Relaxed point defects in Sn2O3 (Iba2)

Each is one defect in a periodic cell, named by the atoms that it adds and removes. Nearby atoms may have rearranged, and its site needn't be the most stable one. Unless it was free, the lattice is the bulk crystal's, which may come from another functional.

Sn in place of one O atom (O47Sn33, charge -1, atomic moments summing to 0.7 μB), loosely relaxed in r2SCAN+rVV10:
80
Lattice="-2.8542 -10.0259 2.6426 11.4166 0 0 5.7083 0 10.5704" pbc="T T T"
Sn 10.415 -3.863 1.293
Sn 4.721 -3.811 1.322
Sn 7.48 -1.38 1.427
Sn 1.699 -1.607 1.499
O 3.445 -5.127 2.204
O 9.102 -5.07 2.191
O 0.575 -4.95 2.245
O 6.283 -4.883 2.198
O 10.936 -2.692 2.944
O 5.17 -2.704 3.007
O 2.282 -7.331 3.057
O 7.783 -7.128 3.092
O 5.044 -7.639 3.212
O 2.312 -2.547 3.233
O 7.981 -2.434 3.189
Sn -0.973 -8.822 3.547
Sn 3.805 -6.19 3.941
Sn 6.685 -3.839 3.941
Sn 6.797 -8.633 4.049
Sn 9.553 -6.213 3.953
Sn 0.933 -3.846 3.997
Sn 9.684 -1.399 4.032
Sn 3.957 -1.424 4.103
Sn 1.799 -8.927 4.408
O 5.077 -4.915 4.846
O 2.23 -5.11 4.884
O 7.979 -5.058 4.892
O 10.779 -4.838 4.909
O 6.198 -2.735 5.616
O 3.437 -7.253 5.678
O 11.952 -2.667 5.657
O 6.328 -7.585 5.832
O 9.153 -7.175 5.833
O 9.17 -2.424 5.808
O 0.733 -7.691 5.904
O 3.416 -2.435 5.854
Sn 1.873 -6.187 6.62
Sn 7.597 -6.163 6.611
Sn 4.717 -3.826 6.589
Sn 10.435 -3.79 6.631
Sn 7.468 -1.386 6.584
Sn 4.658 -8.617 6.681
Sn 10.353 -8.609 6.692
Sn 13.163 -1.383 6.735
O 3.445 -5.091 7.517
O 6.288 -4.917 7.495
O 12.023 -4.881 7.521
O 9.124 -5 7.591
O 2.317 -7.299 8.297
O 7.986 -7.229 8.339
O 5.165 -2.725 8.279
O 10.894 -2.667 8.302
O 7.945 -2.386 8.437
O 5.11 -7.594 8.46
O 10.83 -7.525 8.478
O 13.696 -2.437 8.485
Sn 3.805 -6.203 9.233
Sn 6.689 -3.828 9.204
Sn 6.831 -8.605 9.321
Sn 12.475 -8.574 9.346
Sn 9.512 -6.171 9.262
Sn 12.383 -3.796 9.261
Sn 9.625 -1.398 9.352
Sn 15.382 -1.421 9.364
O 13.63 -5.115 10.144
O 5.082 -4.933 10.124
O 7.929 -5.091 10.188
O 10.791 -4.885 10.157
O 3.308 -7.341 10.895
O 9.068 -7.319 10.94
O 6.199 -2.758 10.891
O 11.926 -2.672 10.937
O 6.264 -7.569 11.074
O 11.944 -7.57 11.119
O 9.104 -2.476 11.106
O 14.842 -2.472 11.093
Sn 4.561 -8.92 11.39
Sn 7.559 -6.24 11.908
Sn 13.262 -6.199 11.886
Sn 10.288 -8.631 12.001

O in place of one Sn atom (O49Sn31, charge -2), loosely relaxed in r2SCAN+rVV10:
80
Lattice="-2.8542 -10.0259 2.6426 11.4166 0 0 5.7083 0 10.5704" pbc="T T T"
Sn 4.723 -3.758 1.3
Sn 10.451 -3.813 1.3
Sn 7.444 -1.407 1.435
Sn 1.739 -1.332 1.43
O 3.476 -5.057 2.197
O 9.125 -5.05 2.186
O 6.312 -4.855 2.187
O 0.676 -4.84 2.17
O 2.659 -7.483 2.738
O 8.03 -7.299 2.991
O 10.905 -2.696 2.987
O 5.211 -2.591 2.953
O -0.522 -7.321 3.056
O 5.246 -7.543 3.223
O 2.308 -2.375 3.187
O 7.989 -2.438 3.199
Sn 3.81 -6.253 3.912
Sn 9.552 -6.174 3.901
Sn 1.02 -3.801 3.93
Sn 6.646 -3.8 3.935
Sn 6.848 -8.625 4.045
Sn 9.669 -1.41 4.063
Sn 4.004 -1.238 4.087
O 2.169 -5.24 4.792
O 7.931 -5.099 4.818
O 5.046 -4.892 4.81
O 10.8 -4.87 4.826
O 1.048 -9.183 5.258
O 9.134 -7.272 5.612
O 11.963 -2.702 5.616
O 3.48 -7.268 5.677
O 6.242 -2.741 5.656
O 6.331 -7.604 5.823
O 3.38 -2.532 5.829
O 9.148 -2.437 5.826
O 0.627 -7.973 6.021
Sn 7.6 -6.179 6.547
Sn 1.891 -6.316 6.565
Sn 4.706 -3.85 6.588
Sn 10.468 -3.825 6.559
Sn 10.183 -8.7 6.709
Sn 4.64 -8.629 6.689
Sn 7.453 -1.423 6.708
Sn 13.215 -1.437 6.707
O 12.044 -4.96 7.445
O 3.449 -5.155 7.501
O 9.169 -5.082 7.467
O 6.318 -4.912 7.482
O 8.027 -7.296 8.218
O 10.898 -2.732 8.249
O 2.302 -7.349 8.307
O 5.172 -2.71 8.267
O 10.81 -7.545 8.41
O 5.123 -7.584 8.453
O 7.99 -2.453 8.464
O 13.698 -2.475 8.482
Sn 9.517 -6.177 9.197
Sn 6.663 -3.818 9.232
Sn 12.376 -3.848 9.212
Sn 6.826 -8.575 9.344
Sn 3.804 -6.234 9.251
Sn 9.671 -1.383 9.316
Sn 12.406 -8.584 9.392
Sn 15.359 -1.413 9.358
O 7.932 -5.101 10.132
O 13.62 -5.134 10.126
O 5.055 -4.888 10.119
O 10.757 -4.865 10.117
O 9.031 -7.348 10.779
O 3.374 -7.316 10.947
O 6.221 -2.676 10.899
O 11.944 -2.692 10.886
O 6.272 -7.506 11.043
O 11.896 -7.525 11.132
O 9.143 -2.355 11.11
O 14.836 -2.44 11.119
Sn 7.608 -6.227 11.896
Sn 13.262 -6.213 11.876
Sn 4.713 -8.528 12.112
Sn 10.054 -8.559 12.158

O in place of one Sn atom (O49Sn31, charge -4), loosely relaxed in r2SCAN+rVV10:
80
Lattice="-2.8542 -10.0259 2.6426 11.4166 0 0 5.7083 0 10.5704" pbc="T T T"
Sn 4.696 -3.772 1.297
Sn 10.444 -3.803 1.303
Sn 7.41 -1.385 1.463
Sn 1.964 -1.098 1.536
O 3.752 -0.328 2.114
O 3.486 -5.086 2.205
O 9.145 -5.066 2.207
O 6.322 -4.866 2.177
O 0.697 -4.791 2.154
O 2.633 -7.482 2.762
O -0.525 -7.324 3.018
O 8.043 -7.3 3.004
O 5.228 -2.661 2.964
O 10.869 -2.697 2.999
O 7.975 -2.42 3.227
O 2.322 -2.329 3.24
O 5.231 -7.546 3.268
Sn 3.783 -6.248 3.935
Sn 9.595 -6.184 3.944
Sn 6.661 -3.827 3.932
Sn 1.03 -3.724 3.931
Sn 4.117 -1.143 3.948
Sn 6.874 -8.617 4.084
Sn 9.672 -1.402 4.072
O 2.208 -5.139 4.794
O 7.944 -5.117 4.827
O 5.075 -4.932 4.816
O 10.782 -4.781 4.811
O 9.063 -7.345 5.581
O 11.96 -2.634 5.637
O 3.439 -7.247 5.696
O 6.289 -2.798 5.662
O 0.432 -7.317 5.829
O 3.394 -2.554 5.823
O 9.154 -2.419 5.843
O 6.308 -7.609 5.858
Sn 10.509 -8.594 6.546
Sn 1.856 -6.217 6.573
Sn 7.612 -6.202 6.562
Sn 4.711 -3.857 6.561
Sn 10.491 -3.785 6.587
Sn 4.591 -8.616 6.688
Sn 7.431 -1.441 6.709
Sn 13.329 -1.427 6.721
O 9.221 -5.123 7.449
O 3.456 -5.14 7.51
O 6.318 -4.939 7.487
O 12.088 -4.82 7.492
O 5.19 -2.715 8.2
O 2.272 -7.332 8.297
O 7.993 -7.257 8.27
O 10.871 -2.691 8.293
O 7.975 -2.49 8.432
O 5.092 -7.612 8.469
O 10.816 -7.592 8.483
O 13.743 -2.418 8.548
Sn 3.773 -6.24 9.241
Sn 9.536 -6.193 9.21
Sn 6.642 -3.833 9.241
Sn 12.4 -3.775 9.247
Sn 6.818 -8.578 9.339
Sn 12.428 -8.598 9.446
Sn 9.603 -1.427 9.38
Sn 15.566 -1.45 9.516
O 7.914 -5.123 10.131
O 13.611 -5.126 10.142
O 5.037 -4.943 10.128
O 10.776 -4.868 10.121
O 5.979 -2.601 10.733
O 9.044 -7.334 10.816
O 3.348 -7.336 10.934
O 11.895 -2.651 10.91
O 9.006 -2.557 11.03
O 6.28 -7.527 11.052
O 11.898 -7.528 11.184
O 14.741 -2.48 11.172
Sn 7.599 -6.224 11.906
Sn 13.279 -6.214 11.894
Sn 4.693 -8.55 12.097
Sn 10.064 -8.553 12.191

O in place of one Sn atom (O49Sn31, charge -6), loosely relaxed in r2SCAN+rVV10:
80
Lattice="-2.8542 -10.0259 2.6426 11.4166 0 0 5.7083 0 10.5704" pbc="T T T"
Sn 4.791 -3.833 1.303
Sn 10.391 -3.813 1.34
Sn 7.476 -1.273 1.423
Sn 1.658 -1.193 1.442
O 9.105 -5.022 2.148
O 3.468 -5.061 2.196
O 6.366 -4.888 2.223
O 0.649 -4.825 2.178
O 11.397 -0.343 2.205
O 8.238 -7.788 2.645
O 2.381 -7.271 2.999
O 5.182 -2.709 2.995
O 5.209 -7.337 3.103
O 10.728 -2.845 3.125
O -0.357 -7.891 3.195
O 2.167 -2.382 3.189
O 7.955 -2.271 3.198
Sn 3.884 -6.129 3.934
Sn 6.767 -3.775 3.949
Sn 1.245 -8.723 4.036
Sn 0.905 -3.82 3.985
Sn 3.898 -1.396 3.998
Sn 9.771 -1.292 4.038
Sn 7.337 -8.713 4.313
O 2.348 -4.992 4.821
O 5.095 -4.786 4.844
O 7.959 -4.961 4.936
O 11.093 -4.977 5.088
O 3.374 -7.21 5.619
O 6.239 -2.595 5.627
O 11.957 -2.528 5.645
O 8.801 -7.599 5.653
O 0.641 -7.642 5.817
O 6.191 -7.381 5.845
O 3.443 -2.371 5.847
O 9.171 -2.389 5.858
Sn 1.793 -6.107 6.476
Sn 7.637 -6.127 6.512
Sn 10.306 -8.616 6.573
Sn 4.654 -8.507 6.607
Sn 10.478 -3.792 6.558
Sn 4.784 -3.749 6.591
Sn 7.53 -1.355 6.691
Sn 13.208 -1.309 6.721
O 3.479 -5.035 7.447
O 9.232 -5.11 7.484
O 6.364 -4.805 7.516
O 12.099 -4.809 7.543
O 2.253 -7.179 8.205
O 7.933 -7.178 8.328
O 10.876 -2.673 8.292
O 5.169 -2.631 8.297
O 5.056 -7.514 8.439
O 10.773 -7.522 8.408
O 7.973 -2.412 8.472
O 13.697 -2.347 8.501
Sn 9.496 -6.165 9.239
Sn 3.768 -6.119 9.194
Sn 12.483 -8.471 9.289
Sn 6.663 -3.754 9.282
Sn 12.402 -3.76 9.256
Sn 6.707 -8.491 9.383
Sn 9.626 -1.413 9.437
Sn 15.396 -1.313 9.395
O 13.644 -5.063 10.133
O 10.811 -4.895 10.113
O 5.06 -4.828 10.103
O 7.924 -5.069 10.161
O 3.379 -7.297 10.804
O 9.108 -7.273 10.932
O 11.995 -2.674 10.946
O 11.996 -7.422 11.036
O 6.185 -2.625 10.959
O 9.187 -2.608 11.025
O 6.246 -7.479 11.104
O 14.847 -2.349 11.119
Sn 7.575 -6.192 11.905
Sn 13.426 -6.221 11.98
Sn 10.441 -8.466 12.077
Sn 4.328 -8.63 12.219

O in place of one Sn atom (O49Sn31, charge -1, atomic moments summing to 0.9 μB), loosely relaxed in r2SCAN+rVV10:
80
Lattice="-2.8542 -10.0259 2.6426 11.4166 0 0 5.7083 0 10.5704" pbc="T T T"
Sn 4.725 -3.798 1.293
Sn 10.436 -3.816 1.293
Sn 1.749 -1.38 1.414
Sn 7.448 -1.409 1.426
O 3.467 -5.082 2.198
O 9.127 -5.067 2.178
O 0.653 -4.87 2.168
O 6.312 -4.87 2.186
O 2.661 -7.502 2.735
O 8.023 -7.304 2.986
O 10.892 -2.706 2.979
O 5.191 -2.634 2.964
O -0.529 -7.378 3.084
O 5.236 -7.541 3.211
O 2.284 -2.438 3.185
O 7.988 -2.448 3.183
Sn 3.816 -6.251 3.921
Sn 9.549 -6.194 3.889
Sn 0.97 -3.829 3.929
Sn 6.662 -3.813 3.932
Sn 6.83 -8.625 4.035
Sn 3.933 -1.404 4.085
Sn 9.656 -1.417 4.06
O 2.172 -5.217 4.791
O 7.935 -5.107 4.82
O 5.045 -4.878 4.818
O 10.788 -4.896 4.842
O 1.243 -8.964 5.451
O 9.123 -7.279 5.609
O 6.228 -2.707 5.625
O 11.955 -2.712 5.616
O 3.469 -7.242 5.682
O 6.322 -7.595 5.812
O 3.402 -2.479 5.822
O 9.132 -2.449 5.819
O 0.595 -7.821 5.925
Sn 7.593 -6.185 6.548
Sn 1.937 -6.224 6.593
Sn 4.738 -3.828 6.59
Sn 10.45 -3.822 6.568
Sn 4.629 -8.605 6.693
Sn 7.455 -1.412 6.717
Sn 13.158 -1.42 6.729
Sn 10.077 -8.674 6.781
O 3.47 -5.1 7.52
O 9.165 -5.091 7.477
O 6.333 -4.903 7.48
O 12.04 -4.94 7.457
O 8.082 -7.363 8.177
O 10.916 -2.709 8.242
O 2.326 -7.34 8.28
O 5.199 -2.684 8.257
O 5.152 -7.55 8.441
O 10.838 -7.539 8.398
O 13.709 -2.471 8.462
O 8.004 -2.447 8.466
Sn 9.524 -6.188 9.2
Sn 6.679 -3.81 9.23
Sn 12.386 -3.832 9.219
Sn 6.817 -8.584 9.339
Sn 3.818 -6.228 9.259
Sn 9.688 -1.394 9.335
Sn 12.437 -8.572 9.402
Sn 15.367 -1.399 9.352
O 7.926 -5.124 10.114
O 13.629 -5.131 10.122
O 5.065 -4.877 10.114
O 10.77 -4.876 10.108
O 9.035 -7.353 10.781
O 3.365 -7.337 10.927
O 6.223 -2.677 10.902
O 11.934 -2.694 10.893
O 6.263 -7.515 11.038
O 11.907 -7.537 11.117
O 9.135 -2.408 11.103
O 14.832 -2.44 11.103
Sn 7.6 -6.238 11.884
Sn 13.261 -6.227 11.865
Sn 4.698 -8.544 12.109
Sn 10.001 -8.58 12.181

O in place of one Sn atom (O49Sn31, charge -3, atomic moments summing to 0.7 μB), loosely relaxed in r2SCAN+rVV10:
80
Lattice="-2.8542 -10.0259 2.6426 11.4166 0 0 5.7083 0 10.5704" pbc="T T T"
Sn 4.716 -3.794 1.285
Sn 10.453 -3.816 1.288
Sn 7.458 -1.391 1.434
Sn 1.901 -1.173 1.514
O 3.489 -5.086 2.198
O 9.154 -5.069 2.202
O 6.332 -4.86 2.174
O 0.683 -4.827 2.151
O 3.498 -0.169 2.497
O 2.64 -7.489 2.762
O -0.52 -7.345 3.012
O 8.048 -7.307 2.986
O 5.195 -2.673 2.974
O 10.87 -2.705 2.987
O 2.278 -2.418 3.215
O 7.969 -2.427 3.208
O 5.24 -7.535 3.263
Sn 3.785 -6.249 3.934
Sn 9.595 -6.211 3.936
Sn 0.974 -3.794 3.934
Sn 6.679 -3.836 3.93
Sn 3.974 -1.401 4.022
Sn 6.882 -8.612 4.083
Sn 9.666 -1.41 4.066
O 2.216 -5.133 4.803
O 7.939 -5.135 4.823
O 5.061 -4.903 4.807
O 10.756 -4.797 4.818
O 9.057 -7.38 5.559
O 6.26 -2.757 5.628
O 11.966 -2.66 5.631
O 3.441 -7.235 5.697
O 0.414 -7.307 5.828
O 3.416 -2.466 5.815
O 9.146 -2.432 5.837
O 6.304 -7.608 5.852
Sn 10.527 -8.623 6.549
Sn 1.844 -6.22 6.571
Sn 7.624 -6.216 6.558
Sn 4.729 -3.856 6.565
Sn 10.485 -3.79 6.595
Sn 4.591 -8.609 6.683
Sn 7.44 -1.439 6.718
Sn 13.22 -1.388 6.753
O 9.218 -5.122 7.449
O 3.451 -5.112 7.498
O 6.339 -4.923 7.469
O 12.086 -4.816 7.495
O 5.212 -2.703 8.194
O 2.294 -7.33 8.285
O 7.996 -7.247 8.277
O 10.903 -2.655 8.277
O 8.008 -2.487 8.449
O 5.104 -7.596 8.452
O 10.851 -7.54 8.49
O 13.753 -2.418 8.517
Sn 3.786 -6.231 9.227
Sn 9.541 -6.188 9.21
Sn 6.661 -3.835 9.233
Sn 12.412 -3.774 9.242
Sn 6.817 -8.578 9.321
Sn 12.424 -8.564 9.428
Sn 9.629 -1.391 9.359
Sn 15.547 -1.434 9.467
O 7.944 -5.096 10.147
O 13.623 -5.124 10.133
O 5.051 -4.931 10.108
O 10.775 -4.844 10.106
O 9.064 -7.328 10.82
O 6.054 -2.623 10.769
O 3.36 -7.333 10.915
O 11.92 -2.66 10.917
O 6.289 -7.531 11.037
O 14.774 -2.482 11.135
O 9.091 -2.439 11.102
O 11.921 -7.533 11.178
Sn 7.608 -6.237 11.899
Sn 13.298 -6.211 11.885
Sn 4.696 -8.55 12.074
Sn 10.08 -8.549 12.189

O in place of one Sn atom (O49Sn31, charge -5, atomic moments summing to 0.7 μB), loosely relaxed in r2SCAN+rVV10:
80
Lattice="-2.8542 -10.0259 2.6426 11.4166 0 0 5.7083 0 10.5704" pbc="T T T"
Sn 4.764 -3.81 1.31
Sn 10.395 -3.835 1.345
Sn 7.517 -1.303 1.411
Sn 1.531 -1.171 1.475
O 11.047 -0.31 2.023
O 3.487 -5.092 2.196
O 9.098 -5.025 2.162
O 6.343 -4.891 2.215
O 0.654 -4.842 2.184
O 8.213 -7.76 2.613
O 2.418 -7.304 2.99
O 5.149 -2.728 3.023
O 10.748 -2.822 3.109
O -0.36 -7.911 3.198
O 5.268 -7.42 3.192
O 2.121 -2.352 3.198
O 7.946 -2.293 3.197
Sn 3.905 -6.149 3.933
Sn 6.751 -3.793 3.944
Sn 1.255 -8.724 4.034
Sn 0.903 -3.827 3.986
Sn 3.881 -1.402 3.998
Sn 9.738 -1.303 4.047
Sn 7.419 -8.479 4.336
O 2.352 -5.006 4.801
O 7.922 -5.031 4.9
O 5.111 -4.824 4.864
O 11.098 -4.972 5.105
O 8.858 -7.527 5.623
O 3.412 -7.193 5.637
O 6.248 -2.625 5.634
O 11.954 -2.531 5.655
O 0.669 -7.627 5.81
O 3.44 -2.379 5.84
O 9.156 -2.43 5.847
O 6.273 -7.505 5.865
Sn 1.809 -6.082 6.476
Sn 7.655 -6.105 6.545
Sn 10.344 -8.567 6.568
Sn 4.617 -8.544 6.622
Sn 4.779 -3.751 6.587
Sn 10.493 -3.784 6.581
Sn 7.531 -1.38 6.694
Sn 13.213 -1.308 6.722
O 3.472 -5.022 7.449
O 9.234 -5.094 7.504
O 6.352 -4.831 7.522
O 12.104 -4.799 7.561
O 2.27 -7.18 8.193
O 7.964 -7.185 8.324
O 5.171 -2.651 8.3
O 10.876 -2.656 8.311
O 5.074 -7.521 8.415
O 10.796 -7.514 8.393
O 7.966 -2.422 8.488
O 13.696 -2.33 8.505
Sn 3.784 -6.119 9.174
Sn 12.513 -8.463 9.301
Sn 9.516 -6.16 9.251
Sn 6.663 -3.771 9.289
Sn 12.404 -3.735 9.271
Sn 6.729 -8.5 9.36
Sn 9.61 -1.408 9.443
Sn 15.418 -1.329 9.408
O 13.646 -5.058 10.122
O 5.069 -4.851 10.11
O 10.8 -4.856 10.121
O 7.932 -5.074 10.17
O 3.378 -7.281 10.788
O 9.121 -7.277 10.936
O 11.986 -7.396 11.025
O 6.164 -2.633 10.959
O 11.981 -2.648 10.967
O 6.251 -7.5 11.105
O 9.153 -2.538 11.082
O 14.827 -2.412 11.094
Sn 7.582 -6.2 11.909
Sn 13.415 -6.188 11.943
Sn 4.404 -8.599 12.148
Sn 10.466 -8.466 12.077
